Relaxed structures: Fm-3m NaI(100) on F-43m AgI(110)

3 cells of NaI(100) on 2 of AgI(110), with [011] along [1-10]; the film is strained by +2.1% and −3.8% in the plane and +0.7% along its normal. The learned potential PET-MAD placed the film on the substrate, for up to three pairs of terminations. DFT then relaxed up to 6 Å on each side of the interface, with the rest of the substrate held and the rest of the film rigid, and the same atoms of each slab alone.

The interface (16 Ag, 34 I and 18 Na atoms), relaxed in r2SCAN+rVV10:
68
Lattice="4.6049 0 0 0 13.0246 0 0 0 50.4" pbc="T T F"
I 4.21 1.716 7.571
I 4.21 8.228 7.571
Ag 1.869 2.559 8.901
Ag 1.869 9.072 8.901
Ag 0.273 0.201 9.797
Ag 0.273 6.713 9.797
I 2.484 5.031 10.078
I 2.484 11.543 10.078
I 0 1.628 12.277
Ag 2.302 3.256 12.277
I 0 8.14 12.277
Ag 2.302 9.768 12.277
Ag 0 0 14.579
I 2.302 4.884 14.579
Ag 0 6.512 14.579
I 2.302 11.396 14.579
I 0 1.628 16.882
Ag 2.302 3.256 16.882
I 0 8.14 16.882
Ag 2.302 9.768 16.882
Ag 0 0 19.184
I 2.302 4.884 19.184
Ag 0 6.512 19.184
I 2.302 11.396 19.184
Ag 2.393 3.058 21.268
I 0.082 1.526 21.516
Ag 2.353 9.773 21.495
I 0.046 8.102 21.61
I 2.354 4.609 23.631
Ag 0.051 6.209 23.686
I 2.363 11.543 23.721
Ag 0.059 0.133 24.001
I 0.062 1.678 26.437
Na 2.367 3.913 26.637
I 0.061 6.194 26.731
Na 2.364 12.468 26.78
Na 2.364 8.338 26.864
I 0.062 10.379 26.979
Na 0.061 1.703 29.914
I 2.363 3.871 29.858
Na 0.063 6.072 29.962
Na 0.064 10.396 30.034
I 2.364 12.609 29.988
I 2.366 8.206 30.054
I 0.059 1.717 33.187
Na 2.361 3.888 33.187
I 0.059 6.058 33.187
Na 2.361 8.229 33.187
I 0.059 10.4 33.187
Na 2.361 12.571 33.187
Na 0.059 1.717 36.399
I 2.361 3.888 36.399
Na 0.059 6.058 36.399
I 2.361 8.229 36.399
Na 0.059 10.4 36.399
I 2.361 12.571 36.399
I 0.061 1.717 39.567
Na 2.372 3.891 39.636
I 0.061 6.058 39.567
Na 2.372 8.233 39.636
I 0.061 10.4 39.567
Na 2.372 12.574 39.636
Na 0.066 1.718 42.674
Na 0.066 6.059 42.674
Na 0.066 10.401 42.674
I 2.367 3.887 42.86
I 2.367 8.228 42.86
I 2.367 12.57 42.86

The strained slab of Fm-3m NaI(100) alone (18 I and 18 Na atoms), relaxed in r2SCAN+rVV10:
36
Lattice="4.6049 0 0 0 13.0246 0 0 0 30.24" pbc="T T F"
I 0.063 1.718 7.057
I 0.057 6.062 7.059
I 0.063 10.404 7.061
Na 2.365 3.888 7.234
Na 2.365 8.235 7.245
Na 2.367 12.571 7.236
Na 0.054 1.719 10.259
I 2.363 3.891 10.339
Na 0.054 6.057 10.266
I 2.35 8.233 10.344
Na 0.064 10.402 10.269
I 2.363 12.572 10.342
I 0.055 1.717 13.51
Na 2.357 3.888 13.51
I 0.055 6.059 13.51
Na 2.357 8.229 13.51
I 0.055 10.4 13.51
Na 2.357 12.571 13.51
Na 0.055 1.717 16.722
I 2.357 3.888 16.722
Na 0.055 6.059 16.722
I 2.357 8.229 16.722
Na 0.055 10.4 16.722
I 2.357 12.571 16.722
I 0.058 1.717 19.89
I 0.058 6.059 19.89
I 0.058 10.4 19.89
Na 2.368 3.891 19.959
Na 2.368 8.233 19.959
Na 2.368 12.575 19.959
Na 0.062 1.718 22.997
Na 0.062 6.059 22.997
Na 0.062 10.401 22.997
I 2.364 3.887 23.183
I 2.364 8.229 23.183
I 2.364 12.57 23.183
